Relaxed structures from a DFT study of these cases:
- MoCl5 adsorbed on a full inhibitor layer of butylamine (bound by BuNH2 → C4H11N*; 1.7 per nm²) on amorphous Si3N4 with 4.3 NH2 and 4.3 NH per nm²
- the reaction N-H* + MoCl5 → N-MoCl4* + HCl at a full inhibitor layer of butylamine (bound by BuNH2 → C4H11N*; 1.7 per nm²) on amorphous Si3N4 with 4.3 NH2 and 4.3 NH per nm²
- the reaction [C4H11N]* + MoCl5 → [C4H11N]·MoCl5 at a full inhibitor layer of butylamine (bound by BuNH2 → C4H11N*; 1.7 per nm²) on amorphous Si3N4 with 4.3 NH2 and 4.3 NH per nm²
- MoCl5 adsorbed on a full inhibitor layer of butylamine (bound by BuNH2 → C4H11N*; 1.7 per nm²), less one molecule per cell, on amorphous Si3N4 with 4.3 NH2 and 4.3 NH per nm²
- the reaction N-H* + MoCl5 → N-MoCl4* + HCl at a full inhibitor layer of butylamine (bound by BuNH2 → C4H11N*; 1.7 per nm²), less one molecule per cell, on amorphous Si3N4 with 4.3 NH2 and 4.3 NH per nm²
- the reaction [C4H11N]* + MoCl5 → [C4H11N]·MoCl5 at a full inhibitor layer of butylamine (bound by BuNH2 → C4H11N*; 1.7 per nm²), less one molecule per cell, on amorphous Si3N4 with 4.3 NH2 and 4.3 NH per nm²

They can include metastable forms and reference structures, such as a clean host or a free molecule. Learned potentials proposed many of the starting structures, and made any amorphous part.

A slab (C4H39N47Si31), relaxed in r2SCAN+rVV10 with the first 39 atoms held:
121
Lattice="10.7284 0 0 0.5929 10.8538 0 0 0 25" pbc="T T F"
H 2.188 4.547 6
H 5.754 2.33 6.18
H 10.494 4.261 6.169
H 3.997 7.335 6.398
H 6.981 8.052 6.418
H 3.483 2.948 6.589
H 6.258 10.457 6.727
H 5.228 4.859 6.786
Si 1.007 4.577 6.898
H 1.956 8.568 7.009
H 10.335 1.802 7.179
N 3.734 6.919 7.282
Si 5.192 1.868 7.478
N 3.711 2.662 7.536
N 8.811 6.255 7.483
H 2.967 10.382 7.474
N 5.474 0.144 7.553
H 8.732 0.884 7.606
H 11.187 8.916 7.608
N 0.959 6.191 7.706
Si 7.428 7.49 7.714
N 8.138 0.096 7.828
Si 4.791 5.75 7.882
Si 2.231 7.385 7.867
N 10.335 8.554 8.019
N 1.193 3.546 8.275
Si 10.277 6.88 8.401
N 3.258 10.443 8.433
Si 10.619 2.415 8.501
N 6.178 6.616 8.522
Si 6.697 0.455 8.707
N 6.376 2.136 8.839
Si 2.889 3.427 8.774
Si 9.291 9.658 8.783
Si 8.696 4.95 8.914
N 7.897 8.588 8.904
N 9.094 3.269 8.985
N 3.942 4.813 9.137
N 2.371 7.853 9.543
Si 2.199 0.779 9.611
N 0.481 1.083 9.578
Si 3.501 9.245 9.623
Si 7.54 2.994 9.785
N 9.811 5.956 9.778
N 7.287 4.711 9.929
N 3.054 2.232 10.011
N 5.026 8.665 10.037
Si 6.715 8.967 10.107
Si 6.471 6.218 10.231
N 7.02 10.666 10.291
N 9.589 10.434 10.402
Si 3.964 5.041 10.841
N 3.279 10.515 10.816
Si 10.526 0.107 10.967
Si 1.95 7.034 11.128
N 8.094 2.137 11.199
N 7.064 7.638 11.18
Si 7.73 0.402 11.26
N 2.342 5.299 11.309
N 5.057 6.24 11.252
Si 10.021 5.672 11.435
N 4.647 3.698 11.611
Si 4.737 7.901 11.625
Si 3.639 2.376 11.652
N 10.559 4.031 11.733
N 11.102 6.944 11.839
N 0.852 9.526 11.779
N 3.057 7.95 12.147
Si 9.543 2.655 12.161
N 10.55 1.246 12.304
H 5.385 3.84 12.281
Si 4.165 10.571 12.278
N 4.533 1.11 12.407
Si 1.446 4.194 12.371
N 8.638 5.821 12.414
N 2.218 2.646 12.612
H 6.157 9.466 12.647
Si 7.903 7.345 12.693
Si 10.555 8.401 12.683
N 5.173 9.22 12.693
N 7.255 0.219 12.921
Si 2.079 9.211 12.942
H 8.397 5.044 13.013
N 8.965 8.563 13.057
Si 1.29 1.33 13.309
H 8.198 10.141 13.276
N 2.848 10.694 13.401
Si 5.89 1.077 13.453
N 8.964 3.07 13.76
H 6.014 6.498 13.894
N 1.284 4.789 14.004
N 6.765 7.167 14.001
N 0.948 8.587 14.042
H 7.047 3.051 14.089
H 0.96 5.749 14.053
N 6.153 2.57 14.196
H 9.637 3.664 14.237
H 8.836 2.238 14.327
H 5.378 3.188 14.38
H 5.696 9.908 14.533
H 2.132 4.711 14.552
H 1.098 7.913 14.774
N 5.224 0.021 14.884
N 1.013 1.748 14.949
H 7.202 7.035 14.903
H 4.26 0.334 15.043
H 0.755 2.706 15.141
H 8.002 0.06 15.442
H 7.875 9.331 15.425
H 0.497 1.097 15.524
C 7.946 10.248 16.02
C 5.977 0.012 16.177
H 6.036 1.045 16.523
H 9.812 8.299 16.633
H 10.623 9.844 16.58
H 5.976 10.291 16.893
C 9.939 9.238 17.177
C 8.598 9.937 17.36
H 8.135 0.007 17.934
H 7.928 9.301 17.95
H 10.413 9.023 18.136

A slab (C4H39N47Si31), relaxed in r2SCAN+rVV10 with the first 39 atoms held:
121
Lattice="10.7284 0 0 0.5929 10.8538 0 0 0 25" pbc="T T F"
H 2.188 4.547 6
H 5.754 2.33 6.18
H 10.494 4.261 6.169
H 3.997 7.335 6.398
H 6.981 8.052 6.418
H 3.483 2.948 6.589
H 6.258 10.457 6.727
H 5.228 4.859 6.786
Si 1.007 4.577 6.898
H 1.956 8.568 7.009
H 10.335 1.802 7.179
N 3.734 6.919 7.282
Si 5.192 1.868 7.478
N 3.711 2.662 7.536
N 8.811 6.255 7.483
H 2.967 10.382 7.474
N 5.474 0.144 7.553
H 8.732 0.884 7.606
H 11.187 8.916 7.608
N 0.959 6.191 7.706
Si 7.428 7.49 7.714
N 8.138 0.096 7.828
Si 4.791 5.75 7.882
Si 2.231 7.385 7.867
N 10.335 8.554 8.019
N 1.193 3.546 8.275
Si 10.277 6.88 8.401
N 3.258 10.443 8.433
Si 10.619 2.415 8.501
N 6.178 6.616 8.522
Si 6.697 0.455 8.707
N 6.376 2.136 8.839
Si 2.889 3.427 8.774
Si 9.291 9.658 8.783
Si 8.696 4.95 8.914
N 7.897 8.588 8.904
N 9.094 3.269 8.985
N 3.942 4.813 9.137
N 2.371 7.853 9.543
Si 2.199 0.78 9.613
N 0.482 1.083 9.579
Si 3.5 9.246 9.625
Si 7.539 2.996 9.783
N 9.812 5.954 9.777
N 7.285 4.711 9.928
N 3.056 2.232 10.013
N 5.025 8.667 10.044
Si 6.716 8.967 10.108
Si 6.472 6.219 10.231
N 7.021 10.666 10.29
N 9.591 10.432 10.399
Si 3.964 5.039 10.842
N 3.276 10.515 10.819
Si 10.528 0.104 10.969
Si 1.945 7.032 11.128
N 8.095 2.141 11.195
N 7.07 7.638 11.179
Si 7.737 0.406 11.251
N 2.341 5.298 11.31
N 5.057 6.24 11.252
Si 10.02 5.668 11.433
N 4.647 3.696 11.615
Si 4.728 7.898 11.627
Si 3.641 2.371 11.658
N 10.561 4.029 11.73
N 11.096 6.943 11.841
N 0.841 9.522 11.787
N 3.05 7.948 12.15
Si 9.544 2.654 12.159
N 10.549 1.246 12.302
H 5.382 3.844 12.286
Si 4.155 10.57 12.287
N 4.532 1.103 12.421
Si 1.447 4.19 12.371
N 8.633 5.812 12.407
N 2.217 2.641 12.614
H 6.149 9.457 12.646
Si 7.897 7.334 12.696
Si 10.547 8.394 12.693
N 5.164 9.215 12.7
N 7.278 0.216 12.908
Si 2.07 9.207 12.948
H 8.394 5.034 13.005
N 8.956 8.551 13.083
H 8.218 10.127 13.244
Si 1.286 1.326 13.314
Si 5.905 1.056 13.447
N 2.837 10.688 13.403
N 8.966 3.075 13.759
H 6.005 6.464 13.875
N 1.286 4.787 14.003
N 6.752 7.135 13.994
N 0.942 8.576 14.05
H 7.049 3.025 14.108
H 0.966 5.749 14.05
N 6.157 2.539 14.216
H 9.636 3.679 14.226
H 8.856 2.244 14.331
H 5.378 3.159 14.378
H 5.519 9.935 14.455
H 2.135 4.706 14.55
H 1.096 7.898 14.778
H 7.192 6.99 14.893
N 5.954 10.785 14.868
N 0.996 1.738 14.952
H 0.716 2.688 15.148
H 7.755 9.777 15.158
H 4.625 0.398 15.401
H 0.499 1.07 15.524
C 7.07 10.366 15.768
H 6.995 0.418 16.093
H 8.982 8.291 16.165
H 6.001 8.703 16.588
H 7.984 7.077 16.974
C 6.581 9.558 16.954
C 8.585 7.977 17.133
H 5.908 10.17 17.564
H 9.432 7.693 17.76
C 7.751 9.063 17.807
H 8.391 9.915 18.062
H 7.36 8.684 18.755

A slab (C4Cl5H39MoN47Si31, net moment 1 μB), relaxed in r2SCAN+rVV10 with the first 39 atoms held:
127
Lattice="10.7284 0 0 0.5929 10.8538 0 0 0 27.5" pbc="T T F"
H 2.188 4.547 6
H 5.754 2.33 6.18
H 10.494 4.261 6.169
H 3.997 7.335 6.398
H 6.981 8.052 6.417
H 3.483 2.948 6.589
H 6.258 10.457 6.727
H 5.228 4.859 6.786
Si 1.007 4.577 6.898
H 1.956 8.568 7.009
H 10.335 1.802 7.178
N 3.734 6.919 7.282
Si 5.192 1.868 7.478
N 3.711 2.662 7.536
N 8.811 6.255 7.483
H 2.967 10.382 7.474
N 5.474 0.144 7.553
H 8.732 0.884 7.605
H 11.187 8.916 7.608
N 0.959 6.191 7.706
Si 7.428 7.49 7.714
N 8.138 0.096 7.828
Si 4.791 5.75 7.882
Si 2.231 7.385 7.867
N 10.335 8.554 8.019
N 1.193 3.546 8.275
Si 10.277 6.88 8.401
N 3.258 10.443 8.433
Si 10.619 2.415 8.501
N 6.178 6.616 8.522
Si 6.697 0.455 8.707
N 6.376 2.136 8.839
Si 2.889 3.427 8.774
Si 9.291 9.658 8.783
Si 8.696 4.95 8.914
N 7.897 8.588 8.904
N 9.094 3.269 8.985
N 3.942 4.813 9.137
N 2.371 7.853 9.543
Si 2.204 0.778 9.616
N 0.485 1.083 9.579
Si 3.503 9.249 9.627
Si 7.537 2.996 9.788
N 9.815 5.949 9.78
N 7.278 4.71 9.908
N 3.051 2.236 10.016
N 5.022 8.664 10.036
Si 6.709 8.973 10.105
Si 6.47 6.215 10.233
N 7.019 10.667 10.29
N 9.585 10.432 10.4
Si 3.978 5.037 10.838
N 3.291 10.518 10.821
Si 10.523 0.105 10.957
Si 1.951 7.052 11.116
N 8.095 2.136 11.192
N 5.052 6.247 11.249
N 7.047 7.646 11.176
Si 7.722 0.403 11.271
N 2.346 5.307 11.289
Si 9.997 5.691 11.444
N 4.647 3.701 11.618
Si 4.743 7.906 11.633
Si 3.652 2.373 11.656
N 10.547 4.056 11.818
N 0.382 6.941 11.835
N 0.87 9.523 11.76
Si 9.507 2.657 12.207
N 3.054 7.948 12.16
N 10.534 1.247 12.289
Si 1.461 4.188 12.291
Si 4.177 10.579 12.293
N 4.535 1.115 12.415
H 5.297 3.837 12.383
N 8.568 5.806 12.354
N 2.197 2.651 12.599
Si 7.89 7.351 12.682
Si 10.566 8.401 12.664
N 5.163 9.22 12.706
H 6.15 9.454 12.736
N 7.245 0.26 12.928
N 8.962 8.6 12.952
Si 2.076 9.226 12.962
H 8.66 5.299 13.231
Si 1.267 1.329 13.268
H 8.173 10.215 13.331
N 2.838 10.724 13.398
Si 5.89 1.134 13.485
N 8.945 2.988 13.788
H 1.985 5.93 13.864
H 7.076 3.129 13.986
N 1.565 5.003 13.96
H 6.056 6.56 13.955
N 6.823 7.216 14.038
N 0.927 8.594 14.021
N 6.163 2.684 14.068
H 8.622 2.211 14.348
H 9.325 3.733 14.376
H 0.633 5.181 14.462
H 2.154 4.45 14.591
H 5.686 10.004 14.632
H 5.503 3.161 14.661
N 5.275 0.116 14.939
H 10.403 1.517 14.911
N 0.675 1.714 14.877
H 7.356 6.961 14.867
H 0.913 8.082 14.888
H 4.352 0.51 15.169
Cl 9.736 5.714 15.383
H 7.772 9.245 15.454
H 8.722 10.715 15.566
Cl 3.438 2.587 15.729
C 7.951 10.127 16.077
C 6.08 0.08 16.213
H 6.272 1.114 16.503
Mo 1.287 2.009 16.649
H 9.732 8.074 16.731
H 10.559 9.631 16.887
H 6.02 10.488 16.967
C 9.811 8.976 17.341
Cl 9.873 1.623 17.431
C 8.469 9.685 17.442
Cl 2.153 0.095 17.498
Cl 1.26 4.106 17.487
H 7.73 9.017 17.899
H 8.551 10.554 18.101
H 10.178 8.685 18.327

A slab (C4Cl4H38MoN47Si31, net moment 1 μB), relaxed in r2SCAN+rVV10 with the first 39 atoms held:
125
Lattice="10.7284 0 0 0.5929 10.8538 0 0 0 27.5" pbc="T T F"
H 2.188 4.547 6
H 5.754 2.33 6.18
H 10.494 4.261 6.169
H 3.997 7.335 6.398
H 6.981 8.052 6.417
H 3.483 2.948 6.589
H 6.258 10.457 6.727
H 5.228 4.859 6.786
Si 1.007 4.577 6.898
H 1.956 8.568 7.009
H 10.335 1.802 7.178
N 3.734 6.919 7.282
Si 5.192 1.868 7.478
N 3.711 2.662 7.536
N 8.811 6.255 7.483
H 2.967 10.382 7.474
N 5.474 0.144 7.553
H 8.732 0.884 7.605
H 11.187 8.916 7.608
N 0.959 6.191 7.706
Si 7.428 7.49 7.714
N 8.138 0.096 7.828
Si 4.791 5.75 7.882
Si 2.231 7.385 7.867
N 10.335 8.554 8.019
N 1.193 3.546 8.275
Si 10.277 6.88 8.401
N 3.258 10.443 8.433
Si 10.619 2.415 8.501
N 6.178 6.616 8.522
Si 6.697 0.455 8.707
N 6.376 2.136 8.839
Si 2.889 3.427 8.774
Si 9.291 9.658 8.783
Si 8.696 4.95 8.914
N 7.897 8.588 8.904
N 9.094 3.269 8.985
N 3.942 4.813 9.137
N 2.371 7.853 9.543
Si 2.208 0.779 9.616
N 0.485 1.074 9.57
Si 3.507 9.242 9.627
Si 7.536 2.997 9.786
N 9.808 5.959 9.773
N 7.281 4.71 9.914
N 3.049 2.237 10.018
N 5.031 8.658 10.048
Si 6.721 8.964 10.116
Si 6.471 6.215 10.234
N 7.021 10.665 10.292
N 9.583 10.432 10.4
Si 3.965 5.04 10.845
N 3.296 10.516 10.817
Si 10.524 0.103 10.949
Si 1.957 7.03 11.126
N 8.094 2.141 11.198
N 7.083 7.625 11.171
Si 7.724 0.407 11.271
N 2.34 5.302 11.297
N 5.057 6.245 11.253
Si 10.029 5.66 11.425
N 4.646 3.7 11.613
Si 4.737 7.9 11.648
Si 3.636 2.38 11.666
N 10.579 4.025 11.705
N 11.102 6.947 11.822
N 0.855 9.525 11.771
N 3.054 7.959 12.147
Si 9.544 2.67 12.153
N 10.539 1.243 12.277
Si 4.189 10.58 12.283
N 4.544 1.122 12.41
H 5.272 3.853 12.393
Si 1.451 4.207 12.389
N 8.633 5.79 12.383
N 2.202 2.636 12.627
Si 7.901 7.305 12.688
Si 10.556 8.392 12.669
N 5.174 9.222 12.709
H 6.163 9.446 12.735
N 7.25 0.256 12.931
Si 2.084 9.218 12.947
N 8.956 8.552 13.021
H 8.488 5.052 13.062
Si 1.276 1.313 13.259
H 8.173 10.206 13.33
N 2.851 10.709 13.386
Si 5.896 1.141 13.477
N 9.015 3.116 13.749
H 6.081 6.351 13.895
H 7.074 3.16 14.017
N 1.303 4.823 13.983
N 6.758 7.098 13.967
N 0.934 8.592 14.02
N 6.183 2.678 14.096
H 1.094 5.804 14.099
H 9.738 3.632 14.248
H 8.714 2.349 14.34
H 5.49 3.159 14.65
H 5.527 10.093 14.62
H 1.987 4.52 14.663
N 5.226 0.174 14.941
H 10.41 1.16 14.907
N 0.626 1.549 14.882
H 7.102 7.159 14.914
H 1.006 8.069 14.875
H 4.354 0.662 15.196
H 7.63 9.231 15.246
H 8.679 10.589 15.558
Cl 3.349 2.624 15.841
C 7.857 10.007 15.983
C 6.045 0.032 16.194
H 9.452 7.786 16.266
H 6.311 1.038 16.522
Mo 1.197 1.919 16.64
H 10.413 9.184 16.749
H 5.972 10.452 16.944
C 9.594 8.53 17.056
C 8.323 9.341 17.272
Cl 9.802 1.301 17.393
Cl 0.849 4.053 17.35
Cl 2.189 0.099 17.584
H 7.521 8.695 17.65
H 9.895 8.01 17.967
H 8.496 10.101 18.04

A slab (C4H39N47Si31), relaxed in r2SCAN+rVV10 with the first 39 atoms held:
121
Lattice="10.7284 0 0 0.5929 10.8538 0 0 0 25" pbc="T T F"
H 2.188 4.547 6
H 5.754 2.33 6.18
H 10.494 4.261 6.169
H 3.997 7.335 6.398
H 6.981 8.052 6.418
H 3.483 2.948 6.589
H 6.258 10.457 6.727
H 5.228 4.859 6.786
Si 1.007 4.577 6.898
H 1.956 8.568 7.009
H 10.335 1.802 7.179
N 3.734 6.919 7.282
Si 5.192 1.868 7.478
N 3.711 2.662 7.536
N 8.811 6.255 7.483
H 2.967 10.382 7.474
N 5.474 0.144 7.553
H 8.732 0.884 7.606
H 11.187 8.916 7.608
N 0.959 6.191 7.706
Si 7.428 7.49 7.714
N 8.138 0.096 7.828
Si 4.791 5.75 7.882
Si 2.231 7.385 7.867
N 10.335 8.554 8.019
N 1.193 3.546 8.275
Si 10.277 6.88 8.401
N 3.258 10.443 8.433
Si 10.619 2.415 8.501
N 6.178 6.616 8.522
Si 6.697 0.455 8.707
N 6.376 2.136 8.839
Si 2.889 3.427 8.774
Si 9.291 9.658 8.783
Si 8.696 4.95 8.914
N 7.897 8.588 8.904
N 9.094 3.269 8.985
N 3.942 4.813 9.137
N 2.371 7.853 9.543
Si 2.198 0.777 9.613
N 0.482 1.079 9.574
Si 3.501 9.247 9.626
Si 7.553 2.987 9.769
N 9.811 5.949 9.776
N 7.277 4.699 9.925
N 3.054 2.227 10.006
N 5.029 8.694 10.072
Si 6.732 8.966 10.142
Si 6.48 6.223 10.219
N 7.033 10.669 10.292
N 9.596 10.426 10.399
Si 3.944 5.062 10.846
N 3.272 10.511 10.828
Si 10.53 0.101 10.966
Si 1.919 7.028 11.126
N 7.129 7.6 11.137
N 8.092 2.141 11.193
N 5.053 6.261 11.222
Si 7.745 0.4 11.258
N 2.318 5.295 11.3
Si 10.003 5.667 11.435
Si 4.696 7.903 11.62
Si 3.606 2.39 11.656
H 5.569 3.65 11.701
N 4.565 3.76 11.741
N 10.55 4.029 11.723
N 11.074 6.948 11.838
N 0.839 9.527 11.802
Si 9.542 2.652 12.162
N 3.027 7.922 12.154
N 10.548 1.245 12.288
Si 4.189 10.572 12.279
N 4.531 1.13 12.376
Si 1.426 4.191 12.368
N 8.624 5.794 12.419
N 2.188 2.64 12.606
N 5.214 9.224 12.648
Si 7.881 7.322 12.679
Si 10.532 8.396 12.707
N 7.302 0.243 12.921
H 8.417 5.027 13.044
Si 2.074 9.204 12.951
N 8.938 8.528 13.105
H 8.13 10.122 13.238
Si 1.266 1.314 13.308
Si 5.927 1.126 13.373
N 2.867 10.689 13.42
H 5.344 8.923 13.608
H 6.048 6.275 13.718
N 9.012 3.063 13.775
H 5.483 3.369 13.779
N 6.66 7.059 13.922
N 6.174 2.67 14.023
H 7.121 3.057 13.987
N 1.276 4.786 14.002
H 0.93 5.738 14.05
N 0.942 8.578 14.055
H 9.679 3.689 14.217
H 8.955 2.237 14.363
H 2.145 4.742 14.521
H 7.066 6.9 14.837
H 1.096 7.898 14.782
H 6.966 9.289 14.824
H 4.951 10.771 14.835
N 0.831 1.664 14.931
N 5.319 0.25 14.969
H 0.814 2.638 15.204
H 8.003 0.262 15.357
H 5.258 1.038 15.615
H 1.26 1.091 15.641
C 6.761 10.034 15.593
H 9.112 8.76 15.822
C 8.059 10.584 16.148
H 6.173 9.555 16.38
H 10.826 10.451 16.353
C 8.945 9.45 16.655
H 7.263 0.45 16.952
C 10.285 9.959 17.164
H 8.42 8.899 17.446
H 10.905 9.139 17.532
H 10.158 10.677 17.98

A slab (C4Cl5H39MoN47Si31, net moment 1 μB), relaxed in r2SCAN+rVV10 with the first 39 atoms held:
127
Lattice="10.7284 0 0 0.5929 10.8538 0 0 0 27.5" pbc="T T F"
H 2.188 4.547 6
H 5.754 2.33 6.18
H 10.494 4.261 6.169
H 3.997 7.335 6.398
H 6.981 8.052 6.417
H 3.483 2.948 6.589
H 6.258 10.457 6.727
H 5.228 4.859 6.786
Si 1.007 4.577 6.898
H 1.956 8.568 7.009
H 10.335 1.802 7.178
N 3.734 6.919 7.282
Si 5.192 1.868 7.478
N 3.711 2.662 7.536
N 8.811 6.255 7.483
H 2.967 10.382 7.474
N 5.474 0.144 7.553
H 8.732 0.884 7.605
H 11.187 8.916 7.608
N 0.959 6.191 7.706
Si 7.428 7.49 7.714
N 8.138 0.096 7.828
Si 4.791 5.75 7.882
Si 2.231 7.385 7.867
N 10.335 8.554 8.019
N 1.193 3.546 8.275
Si 10.277 6.88 8.401
N 3.258 10.443 8.433
Si 10.619 2.415 8.501
N 6.178 6.616 8.522
Si 6.697 0.455 8.707
N 6.376 2.136 8.839
Si 2.889 3.427 8.774
Si 9.291 9.658 8.783
Si 8.696 4.95 8.914
N 7.897 8.588 8.904
N 9.094 3.269 8.985
N 3.942 4.813 9.137
N 2.371 7.853 9.543
Si 2.254 0.79 9.617
N 0.53 1.103 9.567
Si 3.516 9.254 9.634
Si 7.496 3.016 9.789
N 9.806 5.958 9.78
N 7.282 4.715 9.924
N 3.075 2.258 10.005
N 5.037 8.668 10.04
Si 6.721 8.947 10.13
Si 6.47 6.225 10.233
N 9.661 10.481 10.35
N 7.069 10.636 10.292
Si 3.939 5.1 10.826
N 3.392 10.552 10.821
Si 10.586 0.16 10.94
Si 1.944 7.064 11.129
N 7.127 7.601 11.135
N 5.049 6.283 11.246
Si 7.8 0.263 11.267
N 7.828 2.155 11.34
N 2.318 5.336 11.297
Si 10.011 5.714 11.446
Si 3.62 2.454 11.642
N 4.641 3.775 11.602
Si 4.724 7.939 11.631
N 10.542 4.068 11.746
N 0.918 9.583 11.735
N 11.094 6.999 11.819
N 3.059 7.972 12.143
N 4.666 1.256 12.314
N 10.545 1.295 12.268
Si 9.562 2.709 12.259
Si 4.33 10.669 12.288
Si 1.442 4.241 12.391
N 8.632 5.849 12.433
H 5.101 4.039 12.464
N 2.206 2.686 12.603
N 5.285 9.281 12.6
Si 6.307 1.68 12.713
Si 7.921 7.397 12.67
Si 10.589 8.474 12.655
N 7.359 0.354 12.919
N 8.982 8.642 12.939
Si 2.148 9.29 12.915
H 8.495 5.137 13.136
Si 1.3 1.353 13.314
H 7.881 10.324 13.417
N 2.944 10.776 13.364
H 5.632 9.058 13.528
N 6.245 2.857 13.908
N 9.072 3.111 13.863
N 1.272 4.838 14.003
H 6.17 6.446 13.979
N 6.781 7.254 13.984
N 0.979 8.683 13.988
H 1.028 5.817 14.095
H 7.095 3.315 14.218
H 9.741 3.755 14.28
H 5.392 3.127 14.383
H 8.977 2.307 14.477
H 2.028 4.615 14.64
N 0.808 1.598 14.927
H 7.198 7.333 14.903
H 1.05 8.199 14.865
H 0.622 2.543 15.231
H 6.748 9.639 15.332
H 5.909 1.274 15.427
H 4.537 0.39 15.531
H 1.405 1.149 15.611
H 8.076 0.333 15.719
H 9.102 8.778 15.741
N 5.394 0.626 16.029
Cl 3.668 3.156 15.952
C 6.805 10.255 16.237
H 11.011 10.264 16.344
C 8.255 10.582 16.536
C 9.098 9.321 16.694
C 10.528 9.647 17.103
H 6.355 9.686 17.053
H 11.123 8.74 17.234
H 7.724 0.33 17.446
Cl 6.573 3.034 17.389
H 8.634 8.67 17.444
Cl 2.893 0.341 17.539
Mo 4.61 1.892 17.759
H 10.55 10.19 18.051
Cl 5.689 0.565 19.297
Cl 3.559 3.152 19.307

A slab (H28N46Si31), relaxed in r2SCAN+rVV10 with the first 39 atoms held:
105
Lattice="10.7284 0 0 0.5929 10.8538 0 0 0 27.5" pbc="T T F"
H 2.188 4.547 6
H 5.754 2.33 6.18
H 10.494 4.261 6.169
H 3.997 7.335 6.398
H 6.981 8.052 6.417
H 3.483 2.948 6.589
H 6.258 10.457 6.727
H 5.228 4.859 6.786
Si 1.007 4.577 6.898
H 1.956 8.568 7.009
H 10.335 1.802 7.178
N 3.734 6.919 7.282
Si 5.192 1.868 7.478
N 3.711 2.662 7.536
N 8.811 6.255 7.483
H 2.967 10.382 7.474
N 5.474 0.144 7.553
H 8.732 0.884 7.605
H 11.187 8.916 7.608
N 0.959 6.191 7.706
Si 7.428 7.49 7.714
N 8.138 0.096 7.828
Si 4.791 5.75 7.882
Si 2.231 7.385 7.867
N 10.335 8.554 8.019
N 1.193 3.546 8.275
Si 10.277 6.88 8.401
N 3.258 10.443 8.433
Si 10.619 2.415 8.501
N 6.178 6.616 8.522
Si 6.697 0.455 8.707
N 6.376 2.136 8.839
Si 2.889 3.427 8.774
Si 9.291 9.658 8.783
Si 8.696 4.95 8.914
N 7.897 8.588 8.904
N 9.094 3.269 8.985
N 3.942 4.813 9.137
N 2.371 7.853 9.543
Si 2.253 0.788 9.616
N 0.531 1.108 9.568
Si 3.516 9.254 9.633
Si 7.494 3.016 9.792
N 9.808 5.956 9.781
N 7.283 4.716 9.925
N 3.073 2.256 10.002
N 5.035 8.667 10.037
Si 6.719 8.946 10.127
Si 6.468 6.226 10.234
N 9.659 10.495 10.346
N 7.067 10.634 10.293
Si 3.943 5.1 10.824
N 3.394 10.552 10.82
Si 10.585 0.165 10.938
Si 1.944 7.067 11.127
N 7.12 7.601 11.132
N 5.048 6.283 11.247
Si 7.797 0.25 11.277
N 2.32 5.335 11.293
N 7.82 2.158 11.352
Si 10.009 5.724 11.449
Si 3.633 2.454 11.63
N 4.648 3.775 11.59
Si 4.728 7.94 11.631
N 0.918 9.587 11.72
N 10.536 4.075 11.769
N 11.099 7 11.824
N 3.06 7.972 12.142
N 4.67 1.257 12.315
N 10.55 1.301 12.273
Si 9.554 2.707 12.264
Si 4.331 10.671 12.289
H 5.13 4.015 12.449
Si 1.444 4.243 12.374
N 8.633 5.862 12.439
N 2.221 2.698 12.6
Si 10.587 8.486 12.643
N 5.282 9.284 12.599
Si 6.309 1.678 12.725
Si 7.928 7.418 12.659
N 7.361 0.355 12.93
N 8.983 8.664 12.91
Si 2.144 9.294 12.898
H 8.499 5.156 13.149
Si 1.314 1.364 13.298
H 7.887 10.332 13.44
N 2.935 10.781 13.354
H 5.646 9.074 13.523
N 6.212 2.913 13.874
N 9.049 3.088 13.874
N 1.292 4.84 14.004
H 6.232 6.442 14.023
N 6.794 7.283 13.982
N 0.978 8.702 13.988
H 0.958 5.796 14.061
H 7.078 3.288 14.245
H 9.74 3.699 14.303
H 8.984 2.253 14.45
H 5.421 2.928 14.498
H 2.149 4.775 14.542
H 1.1 8.095 14.782
N 0.874 1.692 14.918
H 7.208 7.451 14.889
H 0.869 2.651 15.232
H 1.263 1.071 15.611
